Relaxed point defects in SrBi2Ta2O9 (Cmc21)

Each is one defect in a periodic cell, named by the atoms that it adds and removes. Nearby atoms may have rearranged, and its site needn't be the most stable one. Unless it was free, the lattice is the bulk crystal's, which may come from another functional.

Ge in place of one Bi atom (Bi15GeO72Sr8Ta16, charge +1), loosely relaxed in r2SCAN:
112
Lattice="0 0 -11.1155 0 11.1052 -5.5578 12.5679 -2.7763 0" pbc="T T T"
O 10.508 8.385 -15.501
O 1.693 8.325 -15.421
O 6.218 8.538 -15.106
O 8.633 4.544 -14.098
O 3.939 7.358 -14.088
Ta 10.484 4.168 -14.008
O 0.025 6.662 -14.029
Ta 2.101 6.92 -13.989
Sr 0.012 9.727 -14.015
Bi 7.488 6.749 -13.507
Bi 4.918 9.515 -13.491
Bi 4.963 3.828 -13.355
O 10.421 8.252 -12.75
O 10.479 2.68 -12.746
O 2.252 5.417 -12.72
O 1.711 2.708 -12.64
O 10.876 5.497 -12.631
O 1.695 8.26 -12.625
O 6.281 5.375 -12.298
O 6.251 8.217 -12.334
O 6.049 2.407 -12.067
O 8.641 0.978 -11.377
O 0.052 4.398 -11.322
O 8.629 6.54 -11.287
O 3.954 9.297 -11.324
O 0.019 9.981 -11.349
Sr 12.549 -1.44 -11.229
Ta 10.469 1.359 -11.246
Ta 2.076 4.091 -11.209
Sr 0.002 6.915 -11.221
Ta 10.491 6.938 -11.249
Ta 2.099 9.699 -11.249
O 3.944 3.432 -11.106
Bi 7.383 -1.081 -10.791
Bi 7.658 4.479 -10.666
Bi 5.024 7.127 -10.721
Ge 5.22 2.037 -10.398
O 1.985 -0.002 -9.967
O 10.458 2.828 -9.972
O 2.159 5.57 -9.96
O 10.472 8.393 -9.958
O 10.898 0.022 -9.862
O 1.592 2.787 -9.854
O 10.909 5.592 -9.875
O 1.713 8.356 -9.863
O 6.124 0.464 -9.823
O 6.289 8.472 -9.558
O 6.326 5.741 -9.507
O 6.305 3.087 -9.419
O 3.956 1.717 -9.047
O 8.659 4.595 -8.576
O 0.012 6.665 -8.559
O 3.959 7.262 -8.552
Ta 10.41 -1.361 -8.468
O 8.596 -0.945 -8.545
Ta 2.097 1.37 -8.52
Ta 10.506 4.173 -8.462
Ta 2.099 6.929 -8.464
O 0.068 1.144 -8.441
Sr 0.006 4.145 -8.422
Sr 0.002 9.715 -8.445
Bi 4.957 9.514 -8
Bi 7.499 1.293 -7.917
Bi 7.578 6.85 -7.921
Bi 5.034 4.182 -7.847
O 2.251 -0.098 -7.222
O 10.47 2.695 -7.198
O 2.119 5.456 -7.183
O 10.406 8.251 -7.185
O 10.865 -0.061 -7.083
O 1.896 2.692 -7.096
O 10.88 5.485 -7.077
O 1.686 8.241 -7.087
O 6.241 -0.095 -6.859
O 6.254 8.218 -6.772
O 6.248 2.716 -6.723
O 6.317 5.5 -6.746
O 8.612 1.035 -5.828
O 0.019 4.356 -5.796
O 12.546 7.142 -5.8
O 3.928 9.305 -5.798
Sr 0.016 1.398 -5.695
Ta 10.472 1.368 -5.69
O 3.995 3.885 -5.684
Ta 2.123 4.143 -5.665
O 8.634 6.52 -5.747
Sr 0.007 6.901 -5.657
Ta 10.485 6.914 -5.674
Ta 2.087 9.663 -5.686
Bi 7.506 -1.197 -5.251
Bi 4.996 7.162 -5.164
Bi 4.986 1.618 -5.134
Bi 7.535 4.375 -5.091
O 2.108 0.059 -4.418
O 10.491 2.835 -4.409
O 2.084 5.601 -4.381
O 10.878 0.041 -4.315
O 1.704 2.797 -4.314
O 10.898 5.572 -4.294
O 6.277 0.144 -4.078
O 6.258 5.712 -3.973
O 6.254 2.899 -3.86
O 12.564 -1.637 -2.971
O 8.631 -0.925 -3.039
O 3.929 1.75 -3.012
Ta 10.466 -1.375 -2.908
Ta 2.076 1.365 -2.897
Sr 0.01 4.148 -2.891
Bi 7.501 1.156 -2.41
O 2.092 -0.114 -1.645
O 10.899 -0.061 -1.523
O 6.293 -0.242 -1.392

Ge in place of one Bi atom (Bi15GeO72Sr8Ta16, atomic moments summing to 0.8 μB), loosely relaxed in r2SCAN:
112
Lattice="0 0 -11.1155 0 11.1052 -5.5578 12.5679 -2.7763 0" pbc="T T T"
O 10.475 8.411 -15.522
O 1.677 8.357 -15.422
O 6.257 8.488 -15.109
O 12.561 3.912 -14.074
O 8.619 4.553 -14.098
O 3.932 7.359 -14.091
Ta 10.471 4.176 -14.009
Ta 2.089 6.953 -14.01
Sr 0.003 9.737 -14.009
Bi 7.511 6.757 -13.523
Bi 4.977 9.526 -13.5
Bi 4.98 3.876 -13.361
O 10.437 2.682 -12.762
O 10.442 8.239 -12.761
O 2.117 5.468 -12.745
O 1.71 2.727 -12.632
O 10.875 5.494 -12.625
O 1.68 8.281 -12.633
O 6.286 5.422 -12.31
O 6.265 8.213 -12.335
O 6.212 2.547 -12.16
O 8.631 0.972 -11.354
O 12.549 1.632 -11.327
O 3.945 3.82 -11.26
O 8.626 6.539 -11.301
O 3.943 9.304 -11.343
O 0.015 9.98 -11.336
Sr 12.565 -1.408 -11.219
Ta 10.476 1.374 -11.238
Ta 2.101 4.144 -11.227
Sr 0.003 6.925 -11.215
Ta 10.475 6.932 -11.242
Ta 2.094 9.709 -11.243
Bi 7.489 -1.168 -10.777
Bi 7.578 4.379 -10.713
Bi 5.024 7.101 -10.737
Ge 5.257 1.715 -10.39
O 2.03 0.033 -9.963
O 10.435 2.854 -9.979
O 2.066 5.619 -9.959
O 10.479 8.405 -9.974
O 1.659 2.817 -9.861
O 10.893 5.602 -9.859
O 1.696 8.377 -9.855
O 10.881 0.043 -9.848
O 6.249 0.263 -9.651
O 6.289 8.427 -9.551
O 6.308 2.927 -9.479
O 6.279 5.657 -9.526
O 3.993 1.719 -8.83
O 8.629 4.571 -8.572
O 3.943 7.275 -8.561
Ta 10.448 -1.366 -8.458
O 8.615 -0.972 -8.532
O 0.037 1.155 -8.488
Ta 2.117 1.39 -8.506
O 12.552 3.908 -8.528
Ta 10.479 4.175 -8.458
Ta 2.093 6.949 -8.459
Sr 0.014 4.16 -8.429
Sr 12.562 6.95 -8.437
Bi 5.014 9.542 -7.975
Bi 7.562 1.234 -7.907
Bi 5.05 4.074 -7.922
Bi 7.559 6.789 -7.946
O 2.194 -0.074 -7.208
O 10.44 2.682 -7.203
O 2.111 5.47 -7.186
O 10.436 8.243 -7.202
O 10.875 -0.06 -7.068
O 1.814 2.713 -7.093
O 10.859 5.489 -7.067
O 1.676 8.265 -7.079
O 6.268 -0.1 -6.804
O 6.29 5.462 -6.767
O 6.275 8.203 -6.771
O 6.286 2.693 -6.743
O 8.625 1.001 -5.778
O 0.01 4.388 -5.778
O 8.62 6.558 -5.777
O 12.546 7.169 -5.778
O 3.928 9.297 -5.783
Sr 0.021 1.393 -5.679
Ta 10.481 1.374 -5.678
O 3.977 3.835 -5.735
Sr 12.564 4.148 -5.656
Ta 2.123 4.154 -5.671
Ta 10.471 6.929 -5.678
Ta 2.096 9.691 -5.689
Bi 7.525 -1.213 -5.193
Bi 5.013 7.136 -5.176
Bi 5.019 1.589 -5.146
Bi 7.526 4.345 -5.128
O 2.116 0.075 -4.416
O 10.469 2.857 -4.419
O 2.103 5.625 -4.4
O 10.888 0.051 -4.298
O 1.699 2.819 -4.305
O 10.867 5.601 -4.291
O 6.259 0.099 -4.017
O 6.274 5.695 -3.991
O 6.291 2.873 -3.927
O 8.63 -0.993 -3.036
O 0.009 1.144 -2.97
O 3.941 1.761 -3.015
Ta 10.47 -1.373 -2.906
Ta 2.092 1.39 -2.893
Sr 0.007 4.169 -2.874
Bi 7.503 1.206 -2.363
O 2.1 -0.099 -1.643
O 10.876 -0.067 -1.516
O 6.318 -0.215 -1.297

Ge in place of one Bi atom (Bi35GeO162Sr18Ta36, charge -1), relaxed in r2SCAN:
252
Lattice="12.5679 8.3289 0 12.5679 -8.3289 0 0 0 -16.6733" pbc="T T T"
Bi 7.551 -1.196 -16.33
Bi 17.615 -1.247 -16.313
Bi 20.119 1.561 -16.294
Bi 7.522 4.287 -16.316
Bi 17.601 4.353 -16.312
Ge 5.232 1.544 -16.114
O 10.446 -2.688 -15.519
O 14.641 -2.684 -15.511
O 2.116 0.058 -15.48
O 23.02 0.081 -15.52
O 10.459 2.857 -15.516
O 14.699 2.856 -15.519
O 10.865 -5.493 -15.394
O 14.344 -5.496 -15.385
O 10.885 0.056 -15.395
O 14.263 0.06 -15.395
O 10.878 5.607 -15.393
O 14.265 5.603 -15.4
O 6.307 0.169 -15.162
O 6.295 -2.658 -15.118
O 18.843 -2.713 -15.112
O 18.876 0.075 -15.113
O 6.289 2.817 -15.1
O 18.849 2.872 -15.107
O 12.555 -7.163 -14.088
O 12.566 -1.63 -14.066
O 8.63 -0.972 -14.087
O 16.518 -1.008 -14.111
O 21.197 1.785 -14.111
O 12.577 3.914 -14.082
O 8.626 4.535 -14.073
O 16.519 4.574 -14.101
Ta 10.487 -6.926 -14.009
Sr 12.586 -4.161 -13.999
Ta 10.471 -1.371 -14.007
Ta 14.67 -1.372 -14.008
Ta 2.16 1.407 -14.004
Sr 12.574 1.4 -13.984
Ta 10.473 4.181 -14.007
Ta 14.673 4.182 -14.012
Sr 12.585 6.97 -13.995
O 3.983 1.752 -13.883
Bi 17.589 -4.386 -13.536
Bi 7.546 -4.345 -13.527
Bi 5.035 -1.561 -13.531
Bi 20.108 -1.59 -13.534
Bi 7.573 1.219 -13.531
Bi 17.611 1.198 -13.536
O 10.45 -2.855 -12.742
O 14.692 -2.853 -12.738
O 2.076 -0.078 -12.726
O 23.031 -0.078 -12.737
O 10.468 2.696 -12.736
O 14.694 2.699 -12.742
O 10.872 -5.602 -12.614
O 14.237 -5.6 -12.618
O 14.269 -0.05 -12.618
O 10.882 -0.05 -12.614
O 10.887 5.501 -12.619
O 14.262 5.498 -12.619
O 6.294 -0.087 -12.352
O 6.301 -2.867 -12.335
O 18.833 -2.873 -12.323
O 18.878 -0.099 -12.333
O 6.331 2.698 -12.315
O 18.845 2.68 -12.331
O 3.952 -1.765 -11.355
O 16.514 -4.568 -11.336
O 8.625 -4.549 -11.331
O 12.569 -3.911 -11.3
O 21.195 -1.778 -11.339
O 8.636 1 -11.31
O 16.526 1.001 -11.341
O 12.582 1.638 -11.3
O 12.569 7.18 -11.289
Sr 12.578 -6.955 -11.221
Ta 10.474 -4.176 -11.232
Ta 14.668 -4.184 -11.239
Sr 12.579 -1.397 -11.212
Ta 10.481 1.377 -11.227
Ta 14.681 1.379 -11.233
Sr 12.575 4.158 -11.208
Ta 10.472 6.927 -11.233
Ta 14.669 6.931 -11.235
Bi 7.554 -1.209 -10.757
Bi 17.612 -1.217 -10.752
Bi 5.039 1.565 -10.771
Bi 7.54 4.334 -10.762
Bi 17.606 4.34 -10.752
Bi 20.114 1.562 -10.747
O 10.458 -2.693 -9.965
O 14.693 -2.7 -9.964
O 2.126 0.072 -9.954
O 23.022 0.079 -9.963
O 10.466 2.86 -9.96
O 14.697 2.857 -9.963
O 10.881 -5.496 -9.84
O 14.268 -5.501 -9.841
O 10.893 0.057 -9.837
O 14.277 0.056 -9.842
O 10.875 5.608 -9.837
O 14.274 5.606 -9.842
O 6.31 -2.683 -9.559
O 18.844 -2.689 -9.553
O 6.279 0.09 -9.569
O 18.878 0.09 -9.554
O 6.305 2.866 -9.56
O 18.846 2.87 -9.556
O 8.634 -1 -8.565
O 16.527 -1.009 -8.553
O 3.956 1.775 -8.557
O 21.2 1.774 -8.555
O 16.527 4.55 -8.56
O 12.577 -7.188 -8.531
Ta 10.481 -6.927 -8.455
Ta 14.68 -6.927 -8.454
O 12.579 -1.636 -8.528
Ta 10.479 -1.375 -8.455
Ta 14.68 -1.377 -8.456
O 12.58 3.924 -8.526
Ta 10.473 4.181 -8.451
Ta 14.68 4.181 -8.455
O 8.628 4.549 -8.54
Sr 12.582 -4.154 -8.432
Sr 12.582 1.402 -8.429
Sr 12.58 6.951 -8.432
Bi 7.546 -4.342 -7.968
Bi 17.609 -4.341 -7.975
Bi 5.045 -1.564 -7.971
Bi 20.117 -1.572 -7.964
Bi 7.546 1.214 -7.983
Bi 17.605 1.203 -7.964
O 10.465 -2.857 -7.186
O 14.692 -2.855 -7.184
O 2.125 -0.074 -7.178
O 23.036 -0.078 -7.185
O 10.464 2.698 -7.186
O 14.693 2.699 -7.186
O 10.888 -5.609 -7.063
O 14.274 -5.608 -7.062
O 10.883 -0.056 -7.062
O 14.274 -0.055 -7.064
O 10.887 5.499 -7.059
O 14.28 5.5 -7.061
O 6.308 -2.872 -6.778
O 18.843 -2.871 -6.772
O 6.283 -0.092 -6.791
O 18.875 -0.1 -6.771
O 6.317 2.69 -6.785
O 18.85 2.676 -6.777
O 8.634 -4.555 -5.779
O 16.527 -4.546 -5.791
O 12.581 -3.923 -5.751
O 3.96 -1.768 -5.775
O 21.204 -1.762 -5.784
O 8.631 1.003 -5.788
O 16.524 1.011 -5.781
O 12.575 1.637 -5.754
O 12.582 7.186 -5.752
Ta 10.482 -4.18 -5.674
Ta 14.681 -4.178 -5.672
Ta 2.112 -1.398 -5.672
Sr 12.579 -1.398 -5.654
Ta 10.477 1.378 -5.677
Ta 14.678 1.379 -5.675
Ta 10.481 6.931 -5.674
Sr 12.586 -6.95 -5.646
Sr 12.581 4.156 -5.65
Bi 7.555 -1.21 -5.187
Bi 17.611 -1.228 -5.177
Bi 5.045 1.562 -5.192
Bi 20.114 1.56 -5.189
Bi 7.545 4.325 -5.182
Bi 17.606 4.343 -5.179
O 10.472 -2.7 -4.411
O 14.695 -2.695 -4.407
O 2.118 0.076 -4.396
O 23.049 0.082 -4.404
O 10.46 2.859 -4.407
O 14.681 2.856 -4.405
O 10.888 -5.497 -4.282
O 14.28 -5.496 -4.278
O 10.882 0.064 -4.285
O 14.271 0.059 -4.285
O 10.884 5.612 -4.281
O 14.274 5.608 -4.282
O 6.307 -2.677 -3.99
O 18.865 -2.672 -4.002
O 6.277 0.091 -4.007
O 18.874 0.095 -3.994
O 6.332 2.845 -4.006
O 18.85 2.871 -3.998
O 12.588 -7.171 -2.954
O 12.569 -1.624 -2.995
O 8.64 -1.021 -3.038
O 16.519 -1.012 -2.986
O 3.968 1.754 -3.036
O 21.204 1.77 -3.001
O 12.573 3.919 -2.97
O 16.526 4.525 -3.01
O 8.634 4.551 -2.994
Ta 10.483 -6.925 -2.89
Sr 12.584 -4.154 -2.859
Ta 10.483 -1.375 -2.901
Ta 14.667 -1.372 -2.895
Ta 2.125 1.401 -2.885
Sr 12.577 1.403 -2.875
Ta 10.483 4.18 -2.894
Ta 14.68 4.183 -2.89
Sr 12.585 6.959 -2.863
Bi 7.548 -4.345 -2.404
Bi 20.13 -1.57 -2.411
Bi 5.057 -1.532 -2.403
Bi 7.547 1.239 -2.401
Bi 17.608 1.202 -2.405
Bi 17.608 -4.394 -2.325
O 10.468 -2.852 -1.625
O 14.61 -2.834 -1.625
O 2.12 -0.08 -1.618
O 23.035 -0.081 -1.628
O 10.463 2.698 -1.625
O 14.686 2.7 -1.622
O 10.879 -5.609 -1.5
O 14.317 -5.592 -1.498
O 10.884 -0.056 -1.505
O 14.26 -0.046 -1.507
O 10.889 5.497 -1.502
O 14.272 5.5 -1.505
O 6.358 -0.162 -1.272
O 6.302 -2.889 -1.214
O 18.871 -2.871 -1.209
O 18.872 -0.111 -1.218
O 6.359 2.681 -1.175
O 18.851 2.669 -1.217
O 8.629 -4.561 -0.223
O 16.553 -4.306 -0.248
O 12.559 -3.94 -0.169
O 3.953 -1.815 -0.213
O 21.205 -1.78 -0.225
O 8.642 1.001 -0.218
O 16.519 0.995 -0.225
O 12.575 1.642 -0.187
O 12.579 7.19 -0.184
Sr 12.601 -6.935 -0.078
Ta 10.48 -4.173 -0.112
Ta 14.711 -4.164 -0.111
Ta 2.122 -1.389 -0.106
Sr 12.58 -1.41 -0.09
Ta 10.487 1.377 -0.115
Ta 14.678 1.376 -0.116
Sr 12.581 4.162 -0.09
Ta 10.476 6.93 -0.115
